Relaxed structures from a DFT study of the reaction Zn (adatom) + Al (top layer) → Zn (top layer) + Al (adatom) (incorporation of an adatom) on clean AlN(10-10)

They can include metastable forms and reference structures, such as a clean host or a free molecule. Learned potentials proposed many of the starting structures, and made any amorphous part.

A slab (Al48H16N48Zn), relaxed in r2SCAN+rVV10 with the first 48 atoms held:
113
Lattice="12.4152 0 0 0 9.9456 0 0 0 22.5" pbc="T T F"
H 0 4.48 6
H 3.104 4.48 6
H 6.208 4.48 6
H 9.311 4.48 6
H 0 9.453 6
H 3.104 9.453 6
H 6.208 9.453 6
H 9.311 9.453 6
H 0 2.213 6.542
H 3.104 2.213 6.542
H 6.208 2.213 6.542
H 9.311 2.213 6.542
H 0 7.186 6.542
H 3.104 7.186 6.542
H 6.208 7.186 6.542
H 9.311 7.186 6.542
Al 0 0 7.501
Al 3.104 0 7.501
Al 6.208 0 7.501
Al 9.311 0 7.501
N 0 1.898 7.501
N 3.104 1.898 7.501
N 6.208 1.898 7.501
N 9.311 1.898 7.501
Al 0 4.973 7.501
Al 3.104 4.973 7.501
Al 6.208 4.973 7.501
Al 9.311 4.973 7.501
N 0 6.871 7.501
N 3.104 6.871 7.501
N 6.208 6.871 7.501
N 9.311 6.871 7.501
Al 1.552 2.486 8.397
Al 4.656 2.486 8.397
Al 7.76 2.486 8.397
Al 10.863 2.486 8.397
N 1.552 4.385 8.397
N 4.656 4.385 8.397
N 7.76 4.385 8.397
N 10.863 4.385 8.397
Al 1.552 7.459 8.397
Al 4.656 7.459 8.397
Al 7.76 7.459 8.397
Al 10.863 7.459 8.397
N 1.552 9.357 8.397
N 4.656 9.357 8.397
N 7.76 9.357 8.397
N 10.863 9.357 8.397
N 1.56 1.88 10.165
N 4.653 1.881 10.18
N 7.765 1.885 10.18
N 10.854 1.878 10.17
Al 1.577 4.941 10.175
Al 4.654 4.924 10.225
Al 7.752 4.926 10.217
Al 10.846 4.947 10.171
N 1.55 6.846 10.172
N 4.652 6.838 10.183
N 7.766 6.839 10.179
N 10.862 6.85 10.178
Al 1.568 9.922 10.19
Al 4.659 9.916 10.202
Al 7.75 9.919 10.2
Al 10.854 9.916 10.189
Al 0.004 2.463 11.006
N -0.001 4.357 11.029
Al 0.003 7.483 11.01
Al 3.106 7.463 11.049
Al 9.305 7.457 11.049
Al 3.113 2.464 11.091
Al 6.198 2.461 11.096
Al 9.309 2.479 11.058
N 3.075 4.36 11.139
N 6.207 4.354 11.119
N 9.34 4.369 11.131
Al 6.208 7.459 11.051
N 0 9.35 11.066
N 3.103 9.342 11.087
N 6.209 9.338 11.085
N 9.311 9.343 11.093
N 12.404 1.86 12.81
Al 0 4.977 12.756
N 6.26 1.822 12.875
N 3.052 1.851 12.878
N 9.328 1.883 12.905
N 3.04 6.822 12.867
N 6.245 6.827 12.856
N 9.342 6.817 12.902
N 12.409 6.846 12.856
Al 0.004 9.917 12.919
Al 3.083 4.937 13.007
Al 6.209 4.938 13
Al 9.329 4.924 12.996
Al 3.133 9.914 12.979
Al 6.192 9.892 12.989
Al 9.294 9.918 12.96
Al 7.744 2.59 13.548
Al 1.544 7.626 13.502
Al 7.767 7.564 13.532
Al 10.866 7.622 13.505
Al 1.533 2.492 13.563
Al 10.89 2.505 13.582
Al 4.652 7.451 13.551
Zn 4.672 2.695 13.658
N 4.65 9.215 13.71
N 7.77 9.308 13.739
N 1.539 9.362 13.725
N 10.87 9.364 13.712
N 1.406 4.33 13.828
N 7.79 4.345 13.762
N 10.992 4.343 13.818
N 4.634 4.588 13.841
Al 12.412 4.132 15.198

A slab (Al48H16N48Zn), relaxed in r2SCAN+rVV10 with the first 48 atoms held:
113
Lattice="12.4152 0 0 0 9.9456 0 0 0 22.5" pbc="T T F"
H 0 4.48 6
H 3.104 4.48 6
H 6.208 4.48 6
H 9.311 4.48 6
H 0 9.453 6
H 3.104 9.453 6
H 6.208 9.453 6
H 9.311 9.453 6
H 0 2.213 6.542
H 3.104 2.213 6.542
H 6.208 2.213 6.542
H 9.311 2.213 6.542
H 0 7.186 6.542
H 3.104 7.186 6.542
H 6.208 7.186 6.542
H 9.311 7.186 6.542
Al 0 0 7.501
Al 3.104 0 7.501
Al 6.208 0 7.501
Al 9.311 0 7.501
N 0 1.898 7.501
N 3.104 1.898 7.501
N 6.208 1.898 7.501
N 9.311 1.898 7.501
Al 0 4.973 7.501
Al 3.104 4.973 7.501
Al 6.208 4.973 7.501
Al 9.311 4.973 7.501
N 0 6.871 7.501
N 3.104 6.871 7.501
N 6.208 6.871 7.501
N 9.311 6.871 7.501
Al 1.552 2.486 8.397
Al 4.656 2.486 8.397
Al 7.76 2.486 8.397
Al 10.863 2.486 8.397
N 1.552 4.385 8.397
N 4.656 4.385 8.397
N 7.76 4.385 8.397
N 10.863 4.385 8.397
Al 1.552 7.459 8.397
Al 4.656 7.459 8.397
Al 7.76 7.459 8.397
Al 10.863 7.459 8.397
N 1.552 9.357 8.397
N 4.656 9.357 8.397
N 7.76 9.357 8.397
N 10.863 9.357 8.397
N 1.552 1.88 10.174
N 4.652 1.87 10.182
N 7.764 1.874 10.181
N 10.861 1.878 10.18
Al 1.57 4.933 10.191
Al 4.659 4.927 10.209
Al 7.748 4.932 10.201
Al 10.854 4.941 10.186
N 1.557 6.845 10.162
N 4.653 6.849 10.181
N 7.767 6.851 10.178
N 10.854 6.85 10.167
Al 1.576 9.929 10.174
Al 4.655 9.912 10.217
Al 7.755 9.915 10.216
Al 10.847 9.923 10.174
Al 0.005 2.506 11.018
Al 0.002 7.439 10.999
Al 3.101 7.463 11.045
Al 6.209 7.462 11.05
Al 9.312 7.456 11.05
N 0.002 9.333 11.033
Al 3.116 2.46 11.096
Al 6.197 2.461 11.097
Al 9.302 2.481 11.056
N 3.103 4.355 11.099
N 6.208 4.356 11.097
N 9.313 4.369 11.09
N 12.413 4.374 11.063
N 3.077 9.343 11.126
N 6.209 9.339 11.106
N 9.339 9.345 11.133
Al 0.007 0.011 12.764
N 12.405 6.828 12.796
N 3.024 1.809 12.893
N 6.254 1.82 12.881
N 9.342 1.85 12.916
N 12.403 1.879 12.868
Al 0 4.937 12.91
N 6.249 6.841 12.85
N 3.056 6.86 12.853
N 9.327 6.852 12.891
Al 6.213 4.942 12.971
Al 9.298 4.939 12.95
Al 3.107 4.955 12.96
Al 3.111 9.894 13.022
Al 6.189 9.897 13.016
Al 9.325 9.906 13.004
Al 1.557 2.641 13.516
Al 7.749 2.588 13.542
Al 10.864 2.655 13.514
Al 7.761 7.571 13.536
Zn 4.652 2.707 13.649
Al 4.66 7.443 13.561
Al 1.516 7.472 13.554
Al 10.891 7.469 13.577
N 7.773 4.343 13.726
N 1.533 4.39 13.714
N 10.87 4.4 13.715
N 4.652 4.603 13.808
N 4.636 9.212 13.75
N 1.407 9.294 13.841
N 7.788 9.315 13.774
N 10.993 9.308 13.817
Al 12.401 9.091 15.198
